Relaxed crystal structures

HfRh3 (Pm-3m), relaxed in r2SCAN:
{"group": "Pm-3m", "cell": {"a": 3.916}, "sites": [["Hf", "1a", 0, 0, 0], ["Rh", "3c", 0, 0.5, 0.5]]}

HfCo (Pm-3m), relaxed in r2SCAN:
{"group": "Pm-3m", "cell": {"a": 3.169}, "sites": [["Hf", "1a", 0, 0, 0], ["Co", "1b", 0.5, 0.5, 0.5]]}

HfCo (Pm-3m), no spin, relaxed in r2SCAN:
{"group": "Pm-3m", "cell": {"a": 3.129}, "sites": [["Hf", "1a", 0, 0, 0], ["Co", "1b", 0.5, 0.5, 0.5]]}

HfZn (Pm-3m), relaxed in r2SCAN:
{"group": "Pm-3m", "cell": {"a": 3.279}, "sites": [["Hf", "1a", 0, 0, 0], ["Zn", "1b", 0.5, 0.5, 0.5]]}

HfCd (Pm-3m), relaxed in r2SCAN:
{"group": "Pm-3m", "cell": {"a": 3.464}, "sites": [["Hf", "1a", 0, 0, 0], ["Cd", "1b", 0.5, 0.5, 0.5]]}

HfPd (Pm-3m), relaxed in r2SCAN:
{"group": "Pm-3m", "cell": {"a": 3.309}, "sites": [["Hf", "1a", 0, 0, 0], ["Pd", "1b", 0.5, 0.5, 0.5]]}

HfBe (Pm-3m), relaxed in r2SCAN:
{"group": "Pm-3m", "cell": {"a": 3.114}, "sites": [["Hf", "1a", 0, 0, 0], ["Be", "1b", 0.5, 0.5, 0.5]]}

Hf3Sn (Pm-3m), relaxed in r2SCAN:
{"group": "Pm-3m", "cell": {"a": 4.416}, "sites": [["Sn", "1a", 0, 0, 0], ["Hf", "3c", 0, 0.5, 0.5]]}

Hf3Pb (Pm-3m), relaxed in r2SCAN:
{"group": "Pm-3m", "cell": {"a": 4.456}, "sites": [["Pb", "1a", 0, 0, 0], ["Hf", "3c", 0, 0.5, 0.5]]}

HfZn3 (Pm-3m), relaxed in r2SCAN:
{"group": "Pm-3m", "cell": {"a": 3.998}, "sites": [["Hf", "1a", 0, 0, 0], ["Zn", "3c", 0, 0.5, 0.5]]}

TiZn3 (Pm-3m), no spin, relaxed in r2SCAN:
{"group": "Pm-3m", "cell": {"a": 3.878}, "sites": [["Ti", "1a", 0, 0, 0], ["Zn", "3c", 0, 0.5, 0.5]]}

HfHg3 (Pm-3m), relaxed in r2SCAN:
{"group": "Pm-3m", "cell": {"a": 4.383}, "sites": [["Hf", "1a", 0, 0, 0], ["Hg", "3c", 0, 0.5, 0.5]]}

HfPt3 (Pm-3m), relaxed in r2SCAN:
{"group": "Pm-3m", "cell": {"a": 4.007}, "sites": [["Hf", "1a", 0, 0, 0], ["Pt", "3c", 0, 0.5, 0.5]]}

TaZn3 (Pm-3m), no spin, relaxed in r2SCAN:
{"group": "Pm-3m", "cell": {"a": 3.887}, "sites": [["Ta", "1a", 0, 0, 0], ["Zn", "3c", 0, 0.5, 0.5]]}
